Relaxed structures from a DFT study of the ligand transfer F* + HCOOH → HCOO* + HF, which hands HCOO to the added Al atom (originally bonded to 5 F) on α-AlF3(01-12) with one added AlF3 unit

They can include metastable forms and reference structures, such as a clean host or a free molecule. Learned potentials proposed many of the starting structures, and made any amorphous part.

A slab (Al49CF147H2O2), relaxed in r2SCAN+rVV10 with the first 56 atoms held:
201
Lattice="13.872 0 0 0.5614 13.8607 0 0 0 27.5" pbc="T T F"
F 6.68 0.451 6
F 13.616 0.451 6.001
F 3.353 3.916 6
F 10.285 3.914 6.001
F 6.958 7.379 6.001
F 13.898 7.383 6
F 3.633 10.847 6
F 10.57 10.849 6
F 1.965 0.369 7.363
F 8.901 0.369 7.363
F 3.991 1.794 7.396
F 10.927 1.794 7.397
F 5.574 3.834 7.363
F 12.509 3.834 7.362
F 0.663 5.26 7.395
F 7.6 5.259 7.396
F 2.246 7.3 7.363
F 9.181 7.299 7.362
F 4.272 8.725 7.396
F 11.207 8.725 7.395
F 5.854 10.765 7.363
F 12.791 10.765 7.363
F 0.944 12.19 7.396
F 7.88 12.19 7.396
Al 0.153 0.141 7.579
Al 7.089 0.141 7.579
Al 3.762 3.606 7.579
Al 10.697 3.606 7.58
Al 0.434 7.072 7.579
Al 7.37 7.071 7.579
Al 4.042 10.536 7.579
Al 10.978 10.537 7.579
Al 3.605 0.18 7.966
Al 10.541 0.18 7.967
Al 0.277 3.646 7.966
Al 7.214 3.645 7.967
Al 3.886 7.111 7.966
Al 10.822 7.111 7.965
Al 0.559 10.576 7.966
Al 7.494 10.576 7.966
F 6.93 1.913 8.076
F 13.866 1.913 8.076
F 2.002 3.298 8.083
F 8.938 3.297 8.086
F 3.603 5.378 8.076
F 10.539 5.378 8.075
F 5.611 6.763 8.085
F 12.546 6.763 8.082
F 7.211 8.843 8.075
F 14.147 8.843 8.077
F 2.283 10.227 8.084
F 9.219 10.228 8.083
F 3.883 12.308 8.076
F 10.819 12.308 8.077
F 5.891 13.693 8.084
F 12.827 13.693 8.084
F 11.035 3.354 9.427
F 0.811 6.845 9.405
F 7.745 6.798 9.423
F 11.353 10.274 9.424
F 8.045 13.732 9.423
F 4.09 3.343 9.453
F 4.396 10.269 9.456
F 1.08 13.787 9.46
F 3.292 0.608 9.605
F 10.247 0.608 9.622
F 13.882 4.014 9.611
F 6.952 4.062 9.626
F 3.559 7.524 9.612
F 10.496 7.54 9.611
F 7.184 11 9.614
F 14.138 10.956 9.626
F 5.477 0.585 10.84
F 12.404 0.622 10.935
F 7.649 2.006 10.913
F 4.262 5.456 10.869
F 11.196 5.495 10.894
F 5.723 7.507 10.863
F 12.651 7.592 10.889
F 7.885 8.937 10.884
F 9.345 11.006 10.874
F 4.565 12.377 10.88
F 11.501 12.42 10.888
F 9.071 4.09 10.987
F 0.946 8.935 10.964
F 2.411 10.971 10.969
Al 7.221 0.269 11.14
F 0.682 2.026 11.098
F 2.12 4.055 11.08
Al 0.533 7.216 11.127
Al 7.468 7.197 11.135
Al 11.093 10.683 11.14
Al 0.281 0.255 11.222
Al 3.903 3.719 11.207
Al 10.81 3.745 11.156
Al 4.165 10.646 11.218
Al 3.758 0.25 11.304
Al 0.368 3.779 11.348
Al 4.005 7.179 11.339
Al 10.938 7.231 11.342
Al 7.634 10.668 11.343
Al 10.689 0.289 11.365
Al 7.355 3.733 11.384
F 13.935 5.544 11.428
Al 0.686 10.667 11.383
F 12.505 3.374 11.512
F 3.511 2.004 11.631
F 10.401 2.05 11.634
F 5.633 3.35 11.557
F 7.082 5.499 11.629
F 2.244 6.851 11.594
F 9.185 6.887 11.612
F 3.771 8.933 11.626
F 10.67 8.991 11.614
F 5.901 10.32 11.616
F 12.794 10.337 11.614
F 7.39 12.432 11.625
F 14.29 12.406 11.576
F 2.579 13.773 11.592
F 9.495 13.802 11.62
F 6.89 0.723 12.891
F 3.84 4.183 12.94
F 10.688 4.212 12.941
F 14.098 7.486 12.926
F 7.135 7.661 12.874
F 10.795 11.16 12.886
F 13.871 0.496 12.974
F 4.392 6.876 13.049
F 3.933 11.059 12.976
F 4.798 13.78 12.984
F 11.072 0.014 13.087
F 7.686 3.477 13.13
F 0.372 3.938 13.111
F 11.313 6.967 13.063
F 0.993 10.417 13.117
F 8.066 10.396 13.066
F 2.182 0.669 14.234
F 4.323 2.049 14.308
F 4.54 8.98 14.346
F 9.054 0.648 14.386
F 11.233 2.175 14.398
F 2.334 7.489 14.381
F 9.272 7.604 14.371
F 11.45 9.099 14.394
F 6.06 11.045 14.365
Al 7.318 0.423 14.536
F 2.215 3.429 14.482
F 7.857 5.601 14.468
Al 7.537 7.329 14.517
Al 11.186 10.84 14.537
F 12.924 11.047 14.538
F 8.157 12.541 14.506
Al 10.916 3.891 14.629
Al 0.602 7.318 14.604
F 1.257 12.516 14.602
Al 3.902 0.34 14.709
Al 0.433 0.399 14.726
F 13.912 2.137 14.676
Al 3.972 3.786 14.697
F 5.725 4.059 14.655
Al 4.304 10.726 14.727
Al 10.835 0.421 14.907
Al 0.525 3.807 14.898
Al 4.114 7.275 14.856
Al 11.019 7.369 14.88
Al 7.763 10.773 14.871
Al 7.485 3.852 15.001
F 0.865 5.59 15.029
F 2.583 10.407 15.038
Al 0.833 10.779 14.978
F 5.669 0.083 15.126
F 9.291 3.524 15.117
F 12.615 4.136 15.142
F 3.745 5.504 15.101
F 10.68 5.577 15.094
F 5.923 6.979 15.109
F 12.804 7.03 15.096
F 7.414 8.979 15.145
F 9.555 10.487 15.11
F 4.1 12.5 15.064
F 11.029 12.483 15.146
F 12.597 0.091 15.167
F 7.194 2.035 15.207
F 0.483 8.953 15.165
F 1.063 0.827 16.404
F 3.497 0.845 16.378
F 3.583 3.267 16.411
F 10.477 0.884 16.47
F 3.819 7.7 16.456
F 10.716 7.786 16.466
O 4.734 10.487 16.49
F 7.535 11.115 16.532
F 1.035 3.375 16.576
F 7.348 4.267 16.606
F 0.579 11.065 16.601
Al 2.293 2.074 16.973
C 4.887 9.921 17.576
H 6.699 10.372 17.609
H 4.067 9.429 18.096
O 6.019 9.896 18.18
F 2.335 2.029 18.601

A slab (Al49CF147H2O2), relaxed in r2SCAN+rVV10 with the first 56 atoms held:
201
Lattice="13.872 0 0 0.5614 13.8607 0 0 0 27.5" pbc="T T F"
F 6.68 0.451 6
F 13.616 0.451 6.001
F 3.353 3.916 6
F 10.285 3.914 6.001
F 6.958 7.379 6.001
F 13.898 7.383 6
F 3.633 10.847 6
F 10.57 10.849 6
F 1.965 0.369 7.363
F 8.901 0.369 7.363
F 3.991 1.794 7.396
F 10.927 1.794 7.397
F 5.574 3.834 7.363
F 12.509 3.834 7.362
F 0.663 5.26 7.395
F 7.6 5.259 7.396
F 2.246 7.3 7.363
F 9.181 7.299 7.362
F 4.272 8.725 7.396
F 11.207 8.725 7.395
F 5.854 10.765 7.363
F 12.791 10.765 7.363
F 0.944 12.19 7.396
F 7.88 12.19 7.396
Al 0.153 0.141 7.579
Al 7.089 0.141 7.579
Al 3.762 3.606 7.579
Al 10.697 3.606 7.58
Al 0.434 7.072 7.579
Al 7.37 7.071 7.579
Al 4.042 10.536 7.579
Al 10.978 10.537 7.579
Al 3.605 0.18 7.966
Al 10.541 0.18 7.967
Al 0.277 3.646 7.966
Al 7.214 3.645 7.967
Al 3.886 7.111 7.966
Al 10.822 7.111 7.965
Al 0.559 10.576 7.966
Al 7.494 10.576 7.966
F 6.93 1.913 8.076
F 13.866 1.913 8.076
F 2.002 3.298 8.083
F 8.938 3.297 8.086
F 3.603 5.378 8.076
F 10.539 5.378 8.075
F 5.611 6.763 8.085
F 12.546 6.763 8.082
F 7.211 8.843 8.075
F 14.147 8.843 8.077
F 2.283 10.227 8.084
F 9.219 10.228 8.083
F 3.883 12.308 8.076
F 10.819 12.308 8.077
F 5.891 13.693 8.084
F 12.827 13.693 8.084
F 11.03 3.353 9.424
F 7.745 6.806 9.426
F 4.423 10.249 9.414
F 11.35 10.28 9.433
F 8.041 13.735 9.425
F 1.079 13.777 9.45
F 4.103 3.341 9.452
F 0.791 6.866 9.452
F 3.289 0.619 9.602
F 10.25 0.604 9.625
F 13.865 4.032 9.599
F 6.945 4.062 9.625
F 3.571 7.528 9.614
F 10.523 7.541 9.618
F 14.105 10.931 9.62
F 7.18 10.997 9.617
F 5.471 0.589 10.847
F 4.563 12.384 10.83
F 7.643 2.01 10.911
F 4.281 5.46 10.88
F 11.199 5.495 10.9
F 5.729 7.521 10.87
F 7.87 8.947 10.897
F 2.404 10.968 10.865
F 9.338 11.007 10.893
F 11.498 12.422 10.897
F 12.402 0.626 10.952
F 0.683 2.003 11.042
F 2.126 4.039 11.025
F 9.069 4.093 10.979
F 12.666 7.584 10.962
F 0.948 8.933 11.047
Al 7.219 0.275 11.142
Al 7.474 7.201 11.143
Al 4.154 10.651 11.125
Al 0.28 0.254 11.213
Al 3.9 3.722 11.203
Al 10.808 3.748 11.155
Al 0.542 7.196 11.228
Al 11.092 10.684 11.151
Al 3.756 0.253 11.301
Al 0.372 3.756 11.315
Al 4.015 7.184 11.345
Al 10.684 0.292 11.371
Al 7.353 3.738 11.383
Al 10.948 7.23 11.36
Al 0.685 10.673 11.357
Al 7.625 10.675 11.355
F 12.5 3.364 11.493
F 13.952 5.508 11.475
F 14.284 12.412 11.531
F 3.512 2 11.641
F 10.392 2.051 11.634
F 5.629 3.356 11.57
F 7.081 5.503 11.627
F 2.276 6.84 11.603
F 9.189 6.893 11.607
F 3.773 8.957 11.614
F 10.674 8.995 11.62
F 5.87 10.35 11.617
F 12.801 10.352 11.645
F 7.377 12.439 11.621
F 2.582 13.76 11.585
F 9.49 13.804 11.623
F 6.882 0.733 12.89
F 3.801 4.183 12.937
F 10.68 4.211 12.939
F 7.153 7.657 12.885
F 3.839 11.127 12.87
F 10.788 11.167 12.894
F 0.029 0.458 12.988
F 0.3 7.405 13.022
F 4.779 13.739 12.992
F 11.061 0.016 13.096
F 7.692 3.483 13.126
F 0.427 3.75 13.054
F 4.422 6.928 13.06
F 11.29 6.972 13.083
F 8.004 10.406 13.084
F 1.092 10.575 13.088
F 2.185 0.61 14.251
F 4.341 2.032 14.3
F 9.046 0.648 14.409
F 11.219 2.174 14.405
F 2.392 7.549 14.386
F 9.282 7.608 14.416
F 4.538 9.048 14.424
F 11.467 9.124 14.42
F 5.983 11.031 14.42
F 8.137 12.539 14.438
Al 7.31 0.414 14.535
F 2.233 3.314 14.498
F 7.852 5.605 14.484
Al 7.547 7.339 14.537
Al 4.249 10.776 14.509
Al 11.171 10.852 14.547
F 12.922 11.127 14.539
Al 10.91 3.898 14.627
F 5.718 4.063 14.623
Al 3.91 0.337 14.723
F 13.874 2.11 14.711
Al 3.97 3.777 14.687
Al 0.425 0.403 14.752
Al 0.532 3.776 14.844
F 0.899 5.495 14.78
Al 0.664 7.296 14.813
F 1.263 12.512 14.756
Al 10.824 0.428 14.919
Al 4.115 7.273 14.88
Al 11.047 7.369 14.904
F 0.421 9.05 14.895
Al 0.817 10.778 14.908
Al 7.748 10.783 14.921
Al 7.477 3.851 14.995
F 5.661 0.063 15.127
F 9.282 3.525 15.118
F 12.624 4.137 15.078
F 3.734 5.499 15.095
F 10.674 5.573 15.12
F 5.918 6.991 15.104
F 12.799 7.007 15.1
F 7.407 8.988 15.143
F 2.636 10.444 15.123
F 9.544 10.495 15.116
F 4.121 12.451 15.124
F 12.588 0.072 15.17
F 7.174 2.031 15.193
F 11.008 12.491 15.164
F 1.067 0.844 16.423
F 3.492 0.857 16.377
F 3.609 3.282 16.415
F 10.495 0.888 16.488
F 3.857 7.706 16.486
F 10.757 7.804 16.489
F 7.439 11.202 16.502
F 1.036 3.403 16.552
F 7.312 4.244 16.602
O 1.045 7.222 16.625
F 0.589 10.831 16.605
Al 2.295 2.112 16.962
H 1.093 9.599 17.378
C 1.572 7.717 17.633
O 1.548 8.943 17.994
H 2.08 7.068 18.345
F 2.332 2.082 18.592

A slab (Al49CF147H2O2), relaxed in r2SCAN+rVV10 with the first 56 atoms held:
201
Lattice="13.872 0 0 0.5614 13.8607 0 0 0 27.5" pbc="T T F"
F 6.68 0.451 6
F 13.616 0.451 6.001
F 3.353 3.916 6
F 10.285 3.914 6.001
F 6.958 7.379 6.001
F 13.898 7.383 6
F 3.633 10.847 6
F 10.57 10.849 6
F 1.965 0.369 7.363
F 8.901 0.369 7.363
F 3.991 1.794 7.396
F 10.927 1.794 7.397
F 5.574 3.834 7.363
F 12.509 3.834 7.362
F 0.663 5.26 7.395
F 7.6 5.259 7.396
F 2.246 7.3 7.363
F 9.181 7.299 7.362
F 4.272 8.725 7.396
F 11.207 8.725 7.395
F 5.854 10.765 7.363
F 12.791 10.765 7.363
F 0.944 12.19 7.396
F 7.88 12.19 7.396
Al 0.153 0.141 7.579
Al 7.089 0.141 7.579
Al 3.762 3.606 7.579
Al 10.697 3.606 7.58
Al 0.434 7.072 7.579
Al 7.37 7.071 7.579
Al 4.042 10.536 7.579
Al 10.978 10.537 7.579
Al 3.605 0.18 7.966
Al 10.541 0.18 7.967
Al 0.277 3.646 7.966
Al 7.214 3.645 7.967
Al 3.886 7.111 7.966
Al 10.822 7.111 7.965
Al 0.559 10.576 7.966
Al 7.494 10.576 7.966
F 6.93 1.913 8.076
F 13.866 1.913 8.076
F 2.002 3.298 8.083
F 8.938 3.297 8.086
F 3.603 5.378 8.076
F 10.539 5.378 8.075
F 5.611 6.763 8.085
F 12.546 6.763 8.082
F 7.211 8.843 8.075
F 14.147 8.843 8.077
F 2.283 10.227 8.084
F 9.219 10.228 8.083
F 3.883 12.308 8.076
F 10.819 12.308 8.077
F 5.891 13.693 8.084
F 12.827 13.693 8.084
F 11.031 3.356 9.427
F 7.745 6.805 9.424
F 0.796 6.877 9.447
F 4.422 10.247 9.414
F 11.349 10.282 9.434
F 8.039 13.735 9.425
F 4.098 3.341 9.454
F 1.08 13.792 9.453
F 3.289 0.618 9.603
F 10.249 0.605 9.624
F 13.869 4.001 9.605
F 6.945 4.062 9.625
F 3.57 7.531 9.612
F 10.523 7.542 9.617
F 14.108 10.913 9.625
F 7.178 10.997 9.617
F 5.469 0.587 10.848
F 4.561 12.382 10.832
F 7.641 2.01 10.911
F 4.282 5.458 10.878
F 11.198 5.497 10.902
F 5.727 7.519 10.868
F 7.868 8.946 10.895
F 2.404 10.965 10.865
F 9.334 11.007 10.89
F 11.495 12.424 10.898
F 12.4 0.634 10.954
F 2.123 4.04 11.044
F 9.067 4.094 10.981
F 12.666 7.593 10.969
Al 7.217 0.275 11.143
F 0.684 2.007 11.092
Al 7.473 7.2 11.14
F 0.948 8.93 11.082
Al 4.151 10.65 11.125
Al 0.277 0.254 11.219
Al 3.899 3.72 11.206
Al 10.808 3.749 11.158
Al 0.542 7.193 11.224
Al 11.09 10.687 11.152
Al 3.753 0.252 11.302
Al 0.368 3.761 11.332
Al 4.014 7.183 11.337
Al 10.683 0.294 11.372
Al 7.352 3.738 11.383
F 13.936 5.509 11.427
Al 10.946 7.234 11.359
Al 0.684 10.676 11.372
Al 7.623 10.676 11.355
F 12.498 3.363 11.508
F 14.273 12.414 11.509
F 3.511 2 11.643
F 10.387 2.053 11.635
F 5.628 3.355 11.569
F 7.079 5.503 11.627
F 2.278 6.832 11.595
F 9.186 6.894 11.604
F 3.773 8.953 11.615
F 10.668 8.997 11.618
F 5.868 10.348 11.616
F 7.374 12.439 11.622
F 2.579 13.758 11.586
F 9.487 13.806 11.623
F 12.797 10.354 11.65
F 6.876 0.733 12.891
F 3.809 4.187 12.94
F 10.676 4.214 12.942
F 7.149 7.657 12.881
F 3.839 11.117 12.872
F 10.771 11.169 12.892
F 0.019 0.431 12.995
F 0.317 7.333 13.026
F 4.775 13.738 12.993
F 11.057 0.018 13.097
F 7.687 3.481 13.128
F 0.408 3.842 13.079
F 4.416 6.927 13.057
F 11.279 6.976 13.08
F 7.996 10.404 13.085
F 1.102 10.615 13.096
F 2.18 0.614 14.252
F 4.33 2.031 14.301
F 9.038 0.647 14.404
F 11.215 2.176 14.4
F 2.398 7.543 14.423
F 9.279 7.613 14.417
F 11.456 9.127 14.427
F 5.972 11.018 14.427
F 8.123 12.538 14.444
Al 7.304 0.415 14.536
F 2.225 3.34 14.494
F 7.853 5.603 14.477
Al 7.548 7.336 14.53
F 4.528 9.037 14.451
Al 4.234 10.775 14.514
Al 11.169 10.86 14.545
F 12.91 11.142 14.504
Al 10.905 3.898 14.631
F 5.714 4.059 14.629
Al 3.902 0.334 14.724
F 13.89 2.117 14.68
Al 3.965 3.773 14.69
Al 0.42 0.398 14.758
Al 0.646 7.301 14.817
F 0.397 9.047 14.809
F 1.263 12.515 14.783
Al 10.817 0.43 14.92
Al 0.526 3.785 14.867
F 0.903 5.508 14.911
Al 4.121 7.26 14.862
Al 11.038 7.372 14.902
Al 0.798 10.777 14.948
Al 7.743 10.779 14.921
Al 7.475 3.849 14.996
F 5.653 0.067 15.129
F 9.277 3.522 15.122
F 12.614 4.13 15.107
F 3.741 5.5 15.104
F 10.663 5.574 15.117
F 5.917 6.981 15.093
F 12.78 6.997 15.077
F 7.399 8.981 15.143
F 2.634 10.435 15.139
F 9.538 10.499 15.114
F 4.116 12.451 15.123
F 12.58 0.088 15.179
F 7.171 2.031 15.199
F 11 12.497 15.168
F 1.058 0.848 16.425
F 3.486 0.851 16.38
F 3.599 3.275 16.414
F 10.477 0.903 16.483
F 3.94 7.671 16.516
F 10.76 7.797 16.494
F 7.434 11.183 16.507
F 1.031 3.384 16.565
F 7.308 4.258 16.6
O 0.991 7.392 16.631
F 0.53 10.798 16.605
Al 2.291 2.1 16.973
C 1.082 8.125 17.628
H 2.952 8.09 17.581
H 14.073 8.521 18.135
O 2.201 8.439 18.16
F 2.339 2.066 18.602

A slab (Al49CF146HO2), relaxed in r2SCAN+rVV10 with the first 56 atoms held:
199
Lattice="13.872 0 0 0.5614 13.8607 0 0 0 27.5" pbc="T T F"
F 6.68 0.451 6
F 13.616 0.451 6.001
F 3.353 3.916 6
F 10.285 3.914 6.001
F 6.958 7.379 6.001
F 13.898 7.383 6
F 3.633 10.847 6
F 10.57 10.849 6
F 1.965 0.369 7.363
F 8.901 0.369 7.363
F 3.991 1.794 7.396
F 10.927 1.794 7.397
F 5.574 3.834 7.363
F 12.509 3.834 7.362
F 0.663 5.26 7.395
F 7.6 5.259 7.396
F 2.246 7.3 7.363
F 9.181 7.299 7.362
F 4.272 8.725 7.396
F 11.207 8.725 7.395
F 5.854 10.765 7.363
F 12.791 10.765 7.363
F 0.944 12.19 7.396
F 7.88 12.19 7.396
Al 0.153 0.141 7.579
Al 7.089 0.141 7.579
Al 3.762 3.606 7.579
Al 10.697 3.606 7.58
Al 0.434 7.072 7.579
Al 7.37 7.071 7.579
Al 4.042 10.536 7.579
Al 10.978 10.537 7.579
Al 3.605 0.18 7.966
Al 10.541 0.18 7.967
Al 0.277 3.646 7.966
Al 7.214 3.645 7.967
Al 3.886 7.111 7.966
Al 10.822 7.111 7.965
Al 0.559 10.576 7.966
Al 7.494 10.576 7.966
F 6.93 1.913 8.076
F 13.866 1.913 8.076
F 2.002 3.298 8.083
F 8.938 3.297 8.086
F 3.603 5.378 8.076
F 10.539 5.378 8.075
F 5.611 6.763 8.085
F 12.546 6.763 8.082
F 7.211 8.843 8.075
F 14.147 8.843 8.077
F 2.283 10.227 8.084
F 9.219 10.228 8.083
F 3.883 12.308 8.076
F 10.819 12.308 8.077
F 5.891 13.693 8.084
F 12.827 13.693 8.084
F 11.036 3.353 9.427
F 0.812 6.847 9.407
F 7.741 6.806 9.428
F 4.417 10.251 9.419
F 11.349 10.276 9.431
F 8.043 13.735 9.424
F 4.09 3.346 9.458
F 1.082 13.784 9.46
F 3.293 0.62 9.603
F 10.252 0.603 9.624
F 13.887 4.011 9.612
F 6.954 4.062 9.626
F 3.563 7.527 9.613
F 10.499 7.538 9.612
F 14.119 10.948 9.625
F 7.183 10.993 9.619
F 5.477 0.589 10.846
F 4.564 12.384 10.83
F 12.408 0.614 10.94
F 7.654 2.008 10.912
F 4.264 5.462 10.88
F 11.199 5.493 10.895
F 5.721 7.515 10.871
F 12.653 7.591 10.888
F 7.868 8.942 10.902
F 2.403 10.966 10.892
F 9.339 11 10.896
F 11.502 12.414 10.894
F 9.074 4.09 10.987
F 0.947 8.933 10.971
Al 7.225 0.274 11.144
F 0.687 2.02 11.101
F 2.124 4.052 11.083
Al 0.531 7.212 11.132
Al 7.467 7.198 11.146
Al 4.155 10.653 11.134
Al 0.285 0.251 11.223
Al 3.906 3.721 11.214
Al 10.813 3.743 11.158
Al 11.093 10.68 11.151
Al 3.761 0.254 11.303
Al 4.006 7.186 11.344
Al 10.94 7.227 11.346
Al 10.691 0.285 11.369
Al 7.359 3.735 11.387
Al 0.371 3.775 11.35
F 13.939 5.54 11.429
Al 0.688 10.662 11.382
Al 7.625 10.672 11.36
F 12.509 3.369 11.51
F 3.514 2.002 11.642
F 10.404 2.046 11.632
F 5.636 3.349 11.556
F 7.08 5.499 11.627
F 2.247 6.858 11.593
F 9.186 6.888 11.61
F 3.768 8.955 11.612
F 10.675 8.987 11.617
F 5.871 10.347 11.618
F 12.802 10.336 11.634
F 7.38 12.437 11.621
F 14.303 12.398 11.576
F 2.587 13.764 11.586
F 9.496 13.799 11.621
F 6.894 0.733 12.89
F 3.848 4.183 12.946
F 10.693 4.206 12.94
F 14.093 7.483 12.929
F 7.137 7.649 12.887
F 3.846 11.13 12.876
F 10.794 11.155 12.894
F 13.887 0.478 12.976
F 4.791 13.743 12.989
F 11.074 0.007 13.088
F 7.688 3.486 13.133
F 0.379 3.933 13.111
F 4.394 6.917 13.057
F 11.319 6.965 13.064
F 1.064 10.425 13.12
F 8.001 10.399 13.088
F 2.198 0.629 14.238
F 4.323 2.037 14.302
F 2.333 7.476 14.344
F 9.061 0.626 14.403
F 11.24 2.166 14.386
F 9.274 7.592 14.366
F 4.505 9.036 14.374
F 11.447 9.096 14.408
F 5.981 11 14.445
F 8.134 12.531 14.429
Al 7.323 0.407 14.535
F 2.222 3.422 14.485
F 7.841 5.603 14.505
Al 7.535 7.336 14.541
Al 4.242 10.768 14.52
Al 11.187 10.836 14.549
F 12.937 11.031 14.501
Al 10.922 3.881 14.629
Al 0.609 7.31 14.609
F 1.276 12.502 14.607
Al 3.915 0.334 14.723
Al 0.441 0.391 14.732
F 13.927 2.126 14.661
Al 3.977 3.781 14.705
F 5.728 4.047 14.668
Al 10.845 0.416 14.914
Al 0.53 3.799 14.9
Al 4.098 7.274 14.881
Al 11.018 7.362 14.887
Al 7.755 10.778 14.93
Al 7.489 3.842 15.015
F 0.866 5.581 15.026
Al 0.832 10.776 14.992
F 5.669 0.071 15.121
F 9.296 3.516 15.113
F 12.622 4.122 15.14
F 3.749 5.501 15.102
F 10.692 5.568 15.089
F 5.903 7.007 15.107
F 12.812 7.044 15.103
F 2.643 10.452 15.145
F 9.555 10.498 15.115
F 4.13 12.453 15.112
F 12.61 0.081 15.165
F 7.198 2.022 15.198
F 0.525 8.959 15.152
F 7.427 8.98 15.157
F 11.055 12.477 15.159
F 1.072 0.82 16.404
F 3.497 0.832 16.381
F 3.595 3.246 16.411
F 3.757 7.747 16.439
F 10.502 0.902 16.471
F 10.708 7.763 16.472
F 7.458 11.212 16.507
F 1.027 3.348 16.571
F 7.36 4.228 16.625
F 0.54 11.07 16.599
Al 2.298 2.079 16.986
O 2.349 1.857 18.697
O 2.329 4.061 19.096
C 2.359 2.924 19.493
H 2.4 2.646 20.555
